Relaxed structures from a DFT study of these cases:
- W on Ga's site with added H near the interface of amorphous HfO2 on amorphous InGa3Zn2O8
- W on Ga's site near the interface of amorphous HfO2 on amorphous InGa3Zn2O8

They can include metastable forms and reference structures, such as a clean host or a free molecule. Learned potentials proposed many of the starting structures, and made any amorphous part.

A periodic cell (Ga29Hf40In10O160WZn20, charge +2, net moment 1 μB), relaxed in r2SCAN:
260
Lattice="11 0 0 0 11 0 0 0 25.96" pbc="T T T"
Ga 0.768 4.979 0.154
O 0.556 1.414 0.493
Ga 1.768 9.43 0.6
O 4.246 10.956 0.637
O 4.464 5.793 0.725
O 10.183 5.907 0.942
O 0.474 8.143 0.93
Zn 4.775 1.835 0.977
O 3.371 8.476 0.982
In 9.712 2.529 1.139
O 7.668 10.06 1.272
O 1.744 5.689 1.624
O 7.123 5.894 1.625
Zn 7.269 0.933 1.657
Zn 7.018 8.038 1.765
In 9.734 9.934 1.835
Zn 2.572 3.842 1.94
Zn 5.684 4.56 1.937
O 0.964 10.414 2.011
O 3.12 1.962 2.109
O 6.23 2.645 2.099
Ga 4.435 9.812 2.138
Ga 1.354 1.332 2.225
O 8.978 7.922 2.274
Ga 0.485 6.896 2.36
O 0.666 3.171 2.474
Ga 8.829 5.709 2.461
In 3.49 6.758 2.489
O 9.278 0.966 2.552
O 8.896 3.817 2.614
O 5.702 0.135 2.871
O 5.246 8.144 2.884
O 4.006 4.628 3.054
O 1.711 7.889 3.393
O 3.264 10.307 3.497
Zn 7.47 2.98 3.617
O 10.463 5.928 3.576
Zn 4.029 1.137 3.756
Ga 1.435 9.798 3.803
Ga 0.102 4.19 3.928
O 1.078 0.847 4.144
O 7.917 6.294 4.091
O 10.207 9.748 4.078
In 8.96 8.071 4.433
Ga 6.638 10.74 4.362
In 9.954 0.9 4.619
O 3.689 6.616 4.671
Ga 3.379 4.541 4.803
Ga 5.521 7.873 4.772
O 7.069 9.027 4.766
O 6.41 3.767 4.973
O 1.55 4.691 5
O 7.884 0.953 5.081
O 3.523 2.46 5.088
O 10.175 3.057 5.09
Ga 7.19 5.323 5.443
O 5.444 0.409 5.643
Ga 2.588 7.83 5.584
O 1.51 9.29 5.621
In 1.831 1.534 6.027
O 6.065 6.626 6.023
O 4.3 8.692 5.98
Zn 5.072 2.996 6.253
O 9.724 7.917 6.479
O 3.853 4.566 6.649
O 10.854 0.547 6.685
O 8.578 5.1 6.655
Zn 10.951 9.52 6.693
Ga 7.054 0.759 6.838
Ga 10.206 3.687 6.822
Ga 4.522 10.281 6.807
Zn 1.722 5.066 7.042
Zn 4.491 6.372 7.054
O 2.965 0.176 7.268
O 1.083 3.056 7.279
O 2.353 6.968 7.272
O 6.33 2.308 7.529
O 10.775 5.31 7.594
W 9.284 6.584 7.7
O 8.437 10.791 7.73
O 9.25 2.602 7.942
O 5.97 10.455 7.983
O 7.646 7.686 8.172
Ga 9.853 0.865 8.287
O 0.428 9.674 8.618
Ga 7.495 9.45 8.703
Ga 2.178 10.358 8.748
Zn 5.381 1.412 9.045
Zn 1.639 2.682 9.023
In 7.649 3.458 9.023
O 4.453 6.549 8.995
O 3.703 2.757 9.101
O 8.344 5.513 9.201
Ga 2.647 7.246 9.194
O 3.43 9.065 9.188
O 10.184 7.032 9.438
O 5.944 4.53 9.513
Ga 4.102 4.556 9.456
O 2.316 5.358 9.572
In 6.441 6.605 9.712
O 1.815 0.758 9.85
O 7.079 1.731 9.991
Ga 10.736 8.719 10.08
O 8.889 9.372 10.149
O 9.904 0.973 10.169
O 6.372 8.823 10.242
O 4.568 0.38 10.402
Ga 9.772 5.473 10.446
O 1.453 7.88 10.566
Ga 4.661 9.593 10.559
O 1.339 3.093 10.877
O 9.014 3.832 10.938
Zn 0.507 0.322 11.142
Ga 8.249 1 11.1
In 3.313 1.905 11.07
O 3.764 4.137 11.431
Ga 1.935 4.878 11.385
Ga 7.762 9.112 11.59
O 0.082 5.305 11.681
O 5.83 6.384 11.735
O 0.071 9.523 11.853
In 10.567 2.91 12.167
O 7.357 10.778 12.241
O 4.448 9.046 12.28
Ga 5.084 4.91 12.445
Ga 1.228 7.989 12.453
Zn 7.95 3.812 12.617
O 8.576 1.891 12.69
O 2.164 6.275 12.782
O 3.223 1.041 12.906
O 0.343 1.097 12.936
O 7.788 7.963 12.955
Zn 5.818 7.818 13.079
O 6.207 3.697 13.213
O 10.715 7.378 13.444
O 1.256 3.618 13.465
Zn 3.577 10.161 13.533
Zn 10.394 10.351 13.479
O 9.558 4.224 13.73
Hf 0.241 5.453 13.865
O 2.209 8.593 14.009
Hf 7.4 0.819 14.148
Hf 1.952 1.873 14.211
O 4.339 5.233 14.159
Zn 9.071 7.654 14.422
Hf 3.216 6.862 14.636
O 8.871 10.641 14.701
O 5.032 7.813 14.842
O 5.758 1.841 15.02
Hf 5.308 3.78 15.231
O 0.305 10.421 15.154
O 6.128 10.405 15.186
O 1.673 5.672 15.314
O 3.037 10.895 15.291
O 8.589 2.112 15.368
O 3.245 2.877 15.477
O 10.063 5.856 15.596
O 7.087 4.865 15.692
Hf 8.954 4.099 15.829
O 0.76 1.826 15.853
O 8.087 7.934 16.013
Hf 10.01 0.771 16.103
Hf 1.601 9.356 16.14
Hf 4.731 0.533 16.3
Hf 6.216 8.681 16.348
O 2.79 7.632 16.552
O 0.026 8.029 16.771
O 10.97 3.971 16.971
Hf 0.637 6.091 17.032
Hf 1.911 2.953 17.191
O 5.268 3.985 17.233
O 4.766 9.731 17.44
O 9.968 10.342 17.545
O 5.518 7.146 17.575
O 6.062 1.147 17.7
O 3.536 1.723 17.826
O 8.452 4.229 17.765
Hf 9.118 8.44 17.761
O 9.63 1.803 17.881
Hf 6.788 5.493 17.869
O 2.147 10.096 17.852
O 2.153 4.815 17.997
O 7.367 9.532 17.979
Hf 3.691 8.034 18.411
O 1.12 1.801 18.669
O 8.219 6.777 18.658
Hf 5.276 2.745 18.881
Hf 10.128 3.6 18.902
O 10.765 5.72 18.883
O 1.709 7.529 19.03
Hf 10.167 0.418 19.26
Hf 2.708 0.456 19.33
Hf 6.564 10.972 19.311
O 6.19 4.619 19.564
O 3.87 6.353 19.603
O 10.112 8.372 19.561
O 6.975 2.048 19.86
Hf 1.8 5.624 19.915
O 4.669 0.923 19.997
O 3.476 9.406 20.004
O 8.455 10.791 20.13
O 0.845 10.706 20.16
O 8.929 4.481 20.297
O 4.147 3.427 20.449
O 0.77 3.914 20.36
Hf 9.441 6.468 20.445
O 9.951 2.052 20.47
Hf 0.904 8.725 20.53
O 6.193 9.787 20.952
O 2.378 1.543 21.17
Hf 4.716 5.326 21.209
Hf 7.562 3.338 21.282
O 0.38 6.756 21.291
O 8.063 7.692 21.328
Hf 0.61 2.313 21.564
O 2.67 5.653 21.747
Hf 8.136 9.633 21.829
Hf 4.407 9.081 21.86
Hf 4.195 2.03 22.045
O 5.268 7.21 21.978
O 10.295 9.464 21.96
O 6.597 4.949 22.056
O 2.287 8.468 22.089
O 6.2 2.2 22.526
O 9.091 5.74 22.512
O 4.256 10.995 22.548
O 8.7 2.825 22.9
O 4.188 3.998 22.922
Hf 7.201 6.734 22.956
Hf 1.622 6.818 23.08
O 0.547 3.499 23.18
O 0.412 0.984 23.289
O 7.07 8.791 23.435
O 8.673 10.762 23.497
Hf 9.681 4.359 23.812
Hf 10.674 10.187 23.771
O 0.385 8.268 24.044
O 4.173 8.942 24.028
O 3.148 1.766 24.068
Hf 7.095 2.283 24.412
O 3.045 6.362 24.43
O 0.247 5.856 24.494
O 5.726 6.022 24.464
Hf 3.897 10.888 24.572
O 6.071 0.381 24.726
Hf 1.249 2.185 24.745
O 8.395 6.854 24.744
Hf 4.119 4.527 24.8
O 8.019 4.056 24.972
O 1.86 10.408 25.017
Hf 7.465 9.98 25.119
O 5.413 3.072 25.438
Hf 10.155 7.443 25.437
Hf 4.569 7.508 25.385
O 10.657 3.552 25.543
O 9.609 9.503 25.524
O 2.325 3.849 25.683
Zn 7.214 5.604 25.733
O 8.239 1.43 25.884
O 6.219 8.451 25.956

A periodic cell (Ga29Hf40In10O160WZn20, charge +1, net moment 2 μB), relaxed in r2SCAN:
260
Lattice="11 0 0 0 11 0 0 0 25.96" pbc="T T T"
Ga 0.783 4.971 0.13
O 0.578 1.394 0.438
Ga 1.784 9.41 0.572
O 4.277 10.934 0.616
O 4.489 5.786 0.697
Zn 4.812 1.818 0.93
O 10.205 5.907 0.908
O 0.462 8.145 0.887
O 3.389 8.461 0.938
In 9.736 2.483 1.103
O 7.708 10.018 1.287
O 1.768 5.674 1.581
Zn 7.311 0.899 1.676
O 7.148 5.882 1.653
Zn 7.052 8.024 1.783
Zn 2.593 3.829 1.912
Zn 5.708 4.546 1.925
In 9.77 9.86 1.86
O 3.149 1.95 2.042
O 0.997 10.396 1.97
O 6.256 2.622 2.051
Ga 4.464 9.783 2.11
Ga 1.386 1.3 2.179
Ga 0.49 6.879 2.31
O 8.995 7.856 2.342
O 0.702 3.138 2.429
O 9.314 0.923 2.522
Ga 8.868 5.689 2.478
In 3.483 6.761 2.47
O 8.931 3.789 2.553
O 5.734 0.107 2.87
O 5.257 8.119 2.854
O 4.036 4.631 3.013
O 1.718 7.885 3.284
O 10.535 5.872 3.536
O 3.297 10.263 3.471
Zn 7.511 2.983 3.556
Zn 4.054 1.099 3.668
Ga 1.464 9.738 3.78
Ga 0.165 4.153 3.896
O 1.139 0.807 4.086
O 10.288 9.685 4.056
O 8.057 6.158 4.184
Ga 6.69 10.696 4.352
In 9.025 7.992 4.53
In 10.02 0.845 4.577
O 3.675 6.629 4.652
Ga 5.514 7.868 4.744
O 7.101 8.965 4.715
Ga 3.465 4.522 4.764
O 6.404 3.708 4.899
O 3.575 2.385 5.025
O 10.218 3.022 5.04
O 1.633 4.613 4.955
O 7.967 0.863 5.087
Ga 7.146 5.265 5.452
O 1.571 9.23 5.624
O 5.547 0.353 5.687
Ga 2.687 7.814 5.699
In 1.932 1.411 5.987
O 6.049 6.617 5.966
O 4.364 8.684 6.016
Zn 5.117 2.858 6.155
O 9.77 7.829 6.529
O 10.956 0.489 6.579
O 3.951 4.504 6.581
Zn 10.963 9.39 6.666
Ga 7.184 0.646 6.843
Ga 10.447 3.439 6.803
Zn 1.805 5.043 6.934
Ga 4.629 10.249 6.863
O 8.071 5.007 7.021
Zn 4.612 6.258 7.135
O 10.711 5.262 7.162
O 3.079 0.156 7.32
O 1.248 3.015 7.282
O 2.467 6.893 7.361
O 6.378 2.223 7.483
O 8.539 10.656 7.747
O 9.338 2.426 7.817
W 9.296 6.376 7.799
O 6.078 10.392 8.043
Ga 10.026 0.696 8.24
O 7.724 7.46 8.364
In 7.689 3.524 8.603
O 0.44 9.879 8.601
Ga 7.564 9.318 8.771
Ga 2.265 10.335 8.778
Zn 5.493 1.419 9.053
Zn 1.771 2.675 9.053
O 4.617 6.383 9.071
O 3.863 2.825 9.174
O 3.516 9.024 9.238
O 8.952 5.084 9.336
Ga 2.718 7.198 9.299
O 10.31 7.247 9.268
Ga 4.22 4.585 9.682
O 2.374 5.375 9.743
O 2.003 0.727 9.921
O 7.229 1.921 10.006
O 6.21 4.442 9.997
O 10.05 1.027 10.109
In 6.537 6.598 10.09
Ga 10.769 8.901 10.053
O 8.909 9.538 10.212
O 6.409 8.831 10.329
O 4.791 0.452 10.501
O 1.448 7.959 10.563
Ga 4.736 9.641 10.608
Ga 9.713 6.107 10.688
O 1.297 3.024 10.872
Ga 8.397 0.823 10.954
In 3.418 1.9 11.116
Zn 0.625 0.486 11.208
O 8.254 6.975 11.283
Zn 6.942 3.195 11.543
O 3.748 4.097 11.546
Ga 1.866 4.769 11.496
O 10.879 5.128 11.667
Ga 7.88 8.882 11.694
O 5.384 6.586 11.881
O 0.123 9.634 11.861
In 10.436 2.991 12.198
O 7.534 10.78 12.223
O 8.489 2.162 12.324
O 4.354 9.19 12.318
Ga 1.186 8.04 12.446
Ga 4.946 5.027 12.606
O 2.061 6.302 12.782
O 3.13 1.061 12.938
O 0.252 1.207 12.996
O 6.099 3.722 13.144
Zn 5.688 8.012 13.18
O 1.393 3.755 13.34
O 10.586 7.376 13.308
O 7.562 8.366 13.414
Zn 10.382 10.389 13.48
Zn 3.448 10.205 13.59
O 9.768 4.103 13.875
Hf 0.205 5.508 13.875
O 2.105 8.61 14.043
Hf 7.372 0.795 14.105
Hf 1.907 2.023 14.178
O 4.265 5.261 14.321
Zn 8.97 7.57 14.48
Hf 3.136 6.907 14.684
O 8.87 10.697 14.695
O 4.888 7.909 14.938
O 5.716 1.846 14.965
Hf 5.339 3.791 15.231
O 0.284 10.48 15.168
O 6.15 10.466 15.208
O 8.522 2.124 15.306
O 1.611 5.688 15.334
O 3.016 10.874 15.363
O 3.228 2.88 15.508
O 7.067 4.902 15.647
O 9.992 5.951 15.577
O 0.718 1.924 15.813
Hf 8.927 4.124 15.763
Hf 9.978 0.833 16.078
O 8.024 7.874 16.14
Hf 1.549 9.406 16.174
Hf 4.705 0.584 16.297
Hf 6.191 8.723 16.359
O 2.691 7.641 16.59
O 10.967 8.077 16.789
O 10.944 4.04 16.962
Hf 0.598 6.148 17.046
Hf 1.885 2.99 17.192
O 5.281 3.997 17.222
O 4.729 9.766 17.439
O 9.932 10.396 17.532
O 5.484 7.189 17.591
O 6.038 1.175 17.705
O 8.432 4.282 17.731
Hf 9.078 8.488 17.797
O 3.511 1.762 17.851
O 9.595 1.858 17.852
Hf 6.791 5.552 17.858
O 2.099 10.116 17.897
O 2.133 4.849 17.998
O 7.332 9.587 17.997
Hf 3.666 8.073 18.413
O 1.079 1.807 18.649
O 8.192 6.815 18.71
Hf 5.271 2.787 18.876
Hf 10.087 3.652 18.873
O 10.742 5.761 18.887
O 1.684 7.562 19.045
Hf 10.167 0.473 19.233
Hf 6.561 0.017 19.329
Hf 2.702 0.483 19.344
O 6.155 4.681 19.539
O 3.848 6.398 19.613
O 10.1 8.408 19.579
O 6.976 2.094 19.845
Hf 1.788 5.654 19.916
O 4.671 0.954 20.009
O 3.478 9.445 20.002
O 8.463 10.828 20.134
O 0.82 10.756 20.189
O 0.75 3.939 20.337
O 8.896 4.518 20.271
O 9.913 2.1 20.449
O 4.144 3.452 20.443
Hf 9.434 6.493 20.454
Hf 0.887 8.762 20.54
O 6.203 9.816 20.967
O 2.374 1.587 21.154
Hf 4.723 5.344 21.192
Hf 7.585 3.347 21.287
O 0.381 6.781 21.293
O 8.068 7.716 21.34
Hf 0.589 2.335 21.536
O 2.668 5.65 21.739
Hf 8.146 9.659 21.836
Hf 4.411 9.091 21.85
Hf 4.2 2.045 22.035
O 6.606 4.954 22.039
O 5.282 7.223 21.975
O 10.297 9.472 21.972
O 2.3 8.481 22.076
O 4.242 0.004 22.529
O 6.211 2.2 22.51
O 9.093 5.733 22.491
O 8.711 2.831 22.902
O 4.205 4.012 22.907
Hf 7.212 6.736 22.953
Hf 1.643 6.827 23.069
O 0.531 3.509 23.152
O 0.422 0.99 23.26
O 7.122 8.79 23.458
O 8.683 10.796 23.492
Hf 9.675 4.376 23.822
Hf 10.686 10.199 23.775
O 3.161 1.768 24.048
O 0.4 8.271 24.018
O 4.209 8.945 24.008
Hf 7.108 2.259 24.397
O 3.072 6.374 24.41
O 0.27 5.85 24.462
O 5.757 6.018 24.454
Hf 3.903 10.885 24.554
O 6.072 0.377 24.701
Hf 1.26 2.198 24.707
O 8.42 6.779 24.728
Hf 4.139 4.532 24.789
O 8.029 4.022 24.992
O 1.876 10.385 24.983
Hf 7.486 9.996 25.132
O 5.428 3.063 25.4
Hf 10.169 7.431 25.394
Hf 4.603 7.509 25.372
O 10.671 3.546 25.524
O 9.603 9.476 25.491
O 2.339 3.851 25.64
Zn 7.225 5.579 25.754
O 8.243 1.367 25.861
O 6.252 8.445 25.957

A periodic cell (Ga29Hf40In10O160WZn20, charge +3), relaxed in HSE06:
260
Lattice="11 0 0 0 11 0 0 0 25.96" pbc="T T T"
O 6.219 8.43 -0.001
Ga 0.78 4.977 0.115
O 0.554 1.379 0.489
Ga 1.782 9.414 0.588
O 4.316 10.958 0.621
O 4.478 5.804 0.727
O 0.49 8.127 0.805
Zn 4.768 1.862 0.919
O 10.147 5.933 0.911
O 3.394 8.486 0.954
In 9.744 2.48 1.127
O 7.676 10.033 1.22
Zn 7.238 0.907 1.585
O 1.72 5.678 1.582
O 7.2 5.92 1.659
In 9.76 9.954 1.681
Zn 7.096 8.037 1.751
Zn 2.578 3.84 1.915
Zn 5.697 4.583 1.915
O 0.949 10.361 2.028
O 3.123 1.951 2.058
O 6.204 2.647 2.09
Ga 4.514 9.792 2.08
Ga 1.366 1.298 2.214
Ga 0.421 6.912 2.269
In 3.434 6.791 2.442
O 9.132 8.053 2.375
O 9.374 0.864 2.543
O 0.704 3.126 2.476
Ga 8.885 5.587 2.474
O 8.893 3.719 2.585
O 5.269 8.133 2.85
O 5.766 0.128 2.865
O 4.008 4.673 3.029
O 1.668 7.901 3.237
O 3.357 10.277 3.449
O 10.527 5.84 3.501
Zn 4.072 1.136 3.647
Zn 7.473 2.888 3.597
Ga 1.586 9.735 3.775
Ga 0.199 4.168 3.918
O 1.154 0.776 4.123
O 8.1 6.217 4.158
Ga 6.712 10.731 4.34
In 8.966 8.073 4.479
In 10.025 0.877 4.592
O 3.65 6.699 4.638
O 10.192 9.731 4.584
Ga 5.488 7.907 4.725
O 7.073 9.003 4.73
Ga 3.454 4.66 4.769
O 6.461 3.756 4.936
O 7.941 0.978 5.033
O 1.634 4.657 4.993
O 3.584 2.37 5.052
O 10.266 3.025 5.06
Ga 7.176 5.323 5.41
O 1.651 9.245 5.603
O 5.574 0.352 5.688
Ga 2.724 7.83 5.779
O 6.049 6.635 5.913
In 1.958 1.45 5.991
Zn 5.109 2.941 6.138
O 4.402 8.677 6.082
Zn 10.958 9.533 6.479
O 0.011 0.627 6.643
O 3.969 4.571 6.558
O 9.697 7.677 6.558
Ga 7.159 0.712 6.812
Ga 10.479 3.433 6.821
Ga 4.644 10.275 6.864
Zn 1.796 5.069 6.964
O 8.084 5.128 7.048
O 10.677 5.247 7.208
Zn 4.675 6.29 7.163
O 3.082 0.157 7.307
O 1.278 3.051 7.292
O 2.458 6.903 7.394
O 6.366 2.277 7.461
O 8.519 10.681 7.655
O 9.297 2.47 7.797
W 9.275 6.421 7.785
O 6.074 10.436 8.052
Ga 9.97 0.737 8.196
O 7.728 7.484 8.338
O 0.469 9.729 8.492
In 7.673 3.533 8.625
Ga 7.557 9.361 8.74
Ga 2.233 10.327 8.741
Zn 5.458 1.454 9.045
Zn 1.8 2.676 9.052
O 4.641 6.417 9.081
O 3.87 2.86 9.19
O 10.276 7.107 9.225
O 8.913 5.07 9.339
Ga 2.716 7.216 9.316
O 3.477 9.033 9.277
Ga 4.233 4.614 9.719
O 2.418 5.407 9.771
O 1.951 0.728 9.867
O 10.048 0.933 10.023
O 7.16 1.94 9.957
O 6.213 4.496 9.972
Ga 10.78 8.853 9.994
In 6.527 6.645 10.131
O 8.951 9.436 10.102
O 6.434 8.894 10.317
O 4.724 0.471 10.467
O 1.378 7.903 10.552
Ga 4.733 9.673 10.604
Ga 9.663 6.021 10.728
Ga 8.438 1.047 10.932
O 1.359 3.058 10.866
In 3.379 1.911 11.119
Zn 0.6 0.441 11.184
O 8.261 6.992 11.269
Zn 6.958 3.363 11.523
Ga 1.909 4.802 11.524
O 3.774 4.109 11.559
Ga 7.945 8.957 11.628
O 10.913 5.163 11.688
O 0.081 9.598 11.832
O 5.408 6.573 11.914
O 8.646 2.561 11.963
In 10.582 3.047 12.225
O 7.747 10.94 12.229
O 4.409 9.221 12.313
Ga 1.142 8.023 12.46
Ga 4.937 5.033 12.663
O 2.065 6.305 12.796
O 3.085 1.026 12.901
O 0.236 1.19 12.949
O 6.082 3.707 13.157
Zn 5.726 8.037 13.179
O 10.571 7.364 13.349
O 7.588 8.494 13.335
O 1.427 3.735 13.354
Zn 10.367 10.405 13.473
Zn 3.427 10.18 13.583
O 9.836 4.062 13.932
Hf 0.215 5.505 13.921
O 2.106 8.597 14.023
Hf 7.332 0.649 14.22
Hf 1.918 1.973 14.206
O 4.264 5.242 14.367
Zn 8.955 7.654 14.459
Hf 3.153 6.914 14.704
O 8.874 10.6 14.781
O 4.922 7.883 14.927
O 5.703 1.794 14.989
O 0.315 10.493 15.137
Hf 5.353 3.752 15.246
O 6.116 10.406 15.246
O 8.515 2.051 15.27
O 1.622 5.702 15.36
O 3.009 10.867 15.354
O 3.225 2.833 15.514
O 9.996 5.904 15.615
O 7.082 4.839 15.666
O 0.71 1.914 15.816
Hf 8.947 4.071 15.781
Hf 9.988 0.795 16.093
O 8.014 7.854 16.117
Hf 1.525 9.386 16.19
Hf 4.667 0.562 16.337
Hf 6.177 8.669 16.417
O 2.732 7.68 16.578
O 10.973 8.042 16.779
O 10.94 3.998 16.989
Hf 0.569 6.096 17.063
Hf 1.877 2.962 17.206
O 5.28 3.974 17.234
O 4.747 9.757 17.495
O 9.984 10.354 17.536
O 5.48 7.151 17.615
O 6.038 1.169 17.701
O 8.438 4.241 17.749
Hf 9.087 8.455 17.785
O 3.507 1.731 17.854
O 9.591 1.819 17.857
Hf 6.799 5.499 17.868
O 2.112 10.091 17.897
O 2.115 4.822 18.004
O 7.355 9.562 17.981
Hf 3.652 8.052 18.434
O 1.081 1.782 18.657
O 8.201 6.783 18.697
Hf 5.264 2.758 18.886
Hf 10.086 3.613 18.898
O 10.74 5.721 18.913
O 1.677 7.53 19.038
Hf 10.16 0.438 19.242
Hf 6.54 10.988 19.304
Hf 2.692 0.453 19.354
O 6.17 4.63 19.556
O 3.831 6.364 19.617
O 10.094 8.369 19.57
O 6.954 2.057 19.866
Hf 1.777 5.626 19.92
O 4.658 0.932 20.008
O 3.457 9.419 20.018
O 8.441 10.8 20.111
O 0.82 10.725 20.182
O 8.905 4.486 20.306
O 0.752 3.907 20.355
O 9.933 2.061 20.456
O 4.139 3.429 20.452
Hf 9.427 6.468 20.458
Hf 0.881 8.734 20.53
O 6.181 9.781 20.924
O 2.374 1.548 21.171
Hf 4.701 5.325 21.196
Hf 7.543 3.342 21.283
O 0.375 6.764 21.297
O 8.056 7.686 21.341
Hf 0.6 2.307 21.544
O 2.654 5.635 21.747
Hf 8.114 9.63 21.793
Hf 4.411 9.079 21.859
O 10.272 9.47 21.929
Hf 4.196 2.025 22.035
O 6.581 4.953 22.046
O 5.251 7.201 21.98
O 2.292 8.464 22.073
O 6.196 2.213 22.537
O 9.075 5.729 22.535
O 4.266 10.993 22.55
O 8.685 2.811 22.901
O 4.181 3.991 22.911
Hf 7.176 6.729 22.947
Hf 1.636 6.823 23.057
O 0.542 3.467 23.178
O 0.417 0.973 23.283
O 7.01 8.8 23.39
O 8.658 10.737 23.471
Hf 10.655 10.187 23.724
Hf 9.688 4.329 23.796
O 0.376 8.274 23.979
O 4.169 8.94 24.022
O 3.155 1.757 24.068
Hf 7.101 2.292 24.406
O 3.047 6.354 24.43
O 0.249 5.845 24.465
O 5.731 6.01 24.471
Hf 3.908 10.882 24.563
O 6.106 0.387 24.72
Hf 1.26 2.167 24.737
O 8.357 6.926 24.735
Hf 4.12 4.529 24.773
O 8.029 4.074 24.96
O 1.896 10.421 25.035
Hf 7.446 9.935 25.065
O 5.422 3.086 25.42
Hf 10.162 7.431 25.354
Hf 4.574 7.498 25.367
O 10.672 3.545 25.547
O 9.607 9.499 25.477
O 2.334 3.836 25.665
Zn 7.249 5.63 25.74
O 8.253 1.463 25.905
